Relaxed point defects in Ca2Pd9As3 (C2/c)

Each is one defect in a periodic cell, named by the atoms that it adds and removes. Nearby atoms may have rearranged, and its site needn't be the most stable one. Unless it was free, the lattice is the bulk crystal's, which may come from another functional.

One interstitial Be atom (As18BeCa12Pd54), relaxed in r2SCAN with the lattice free:
85
Lattice="-4.4094 -0.035 9.1071 6.678 -11.538 0.0164 18.0124 -23.0751 18.2505" pbc="T T T"
Pd 5.63 -8.722 2.298
Pd 4.165 -6.268 2.334
Pd 5.587 -12.09 3.8
Pd 1.218 -4.546 3.984
Pd 3.396 -8.402 4.351
As 7.841 -13.464 4.519
As 5.644 -9.712 4.548
As 3.37 -5.709 4.6
Ca 5.574 -12.434 6.685
Pd 4.935 -9.221 6.847
Pd 3.478 -6.745 6.84
Pd 8.586 -12.986 6.853
Ca 1.127 -4.583 6.901
Pd 2.016 -9.117 6.976
Pd 7.424 -10.616 7.861
Pd 3.4 -11.083 8.406
Pd 10.12 -14.79 8.461
Pd -1.012 -3.221 8.54
Pd 12.385 -18.595 8.585
Pd 1.174 -7.016 8.885
As 10.17 -17.223 9.092
As -3.217 -1.908 9.1
As 7.829 -13.631 9.152
As 5.608 -9.59 9.266
Pd 3.424 -8.427 9.475
Pd 5.748 -12.151 9.612
Pd 7.89 -15.95 9.911
Be 7.853 -10.939 10.017
Ca 3.505 -10.989 11.335
Pd 9.368 -17.823 11.359
Ca 5.531 -14.706 11.44
Ca 10.249 -14.68 11.377
Ca 12.364 -18.523 11.461
Pd 7.876 -12.708 11.49
Pd 13.057 -21.661 11.599
Pd 10.268 -19.945 12.94
Pd 7.901 -15.887 12.926
Pd 14.623 -19.763 13.01
Pd 16.847 -23.754 13.158
Pd 19.068 -27.609 13.406
Pd 5.65 -12.256 13.435
As 10.167 -17.278 13.656
As 7.958 -13.559 13.82
Pd 1.299 -7.026 13.849
As 12.309 -21.068 13.876
Pd 14.597 -22.376 14.051
Pd 3.382 -10.879 14.232
Pd 10.119 -14.741 14.281
Pd 12.425 -18.666 14.418
Pd 5.674 -14.89 14.414
Ca 10.041 -19.651 15.826
Ca 7.997 -16.108 15.922
Ca 16.756 -23.768 16.047
Ca 14.756 -19.934 15.978
Pd 10.981 -16.785 16.006
Pd 7.046 -12.914 15.98
Pd 12.343 -21.987 16.102
Pd 12.412 -18.743 17.52
Pd 14.634 -22.49 17.768
Pd 16.864 -26.256 17.966
As 14.643 -25.058 18.231
As 10.155 -17.474 18.241
As 23.521 -32.812 18.299
As 21.358 -28.867 18.253
Pd 12.042 -23.581 18.421
As 12.528 -21.053 18.399
Pd 19.153 -27.648 18.516
Pd 7.921 -16.091 18.818
Pd 21.354 -31.442 18.893
Pd 10.18 -19.999 18.869
Pd 16.896 -23.639 18.992
Ca 19.185 -30.12 20.514
Pd 16.914 -27.987 20.504
Pd 18.334 -25.564 20.471
Pd 15.454 -25.538 20.543
Ca 14.571 -22.42 20.615
Pd 11.638 -21.694 20.633
As 16.988 -28.946 22.793
As 14.611 -24.964 22.79
Pd 16.951 -26.282 23.019
As 12.473 -21.193 22.971
Pd 19.121 -30.142 23.426
Pd 14.678 -22.583 23.531
Pd 16.154 -28.371 25.052
Pd 14.67 -25.956 25.075
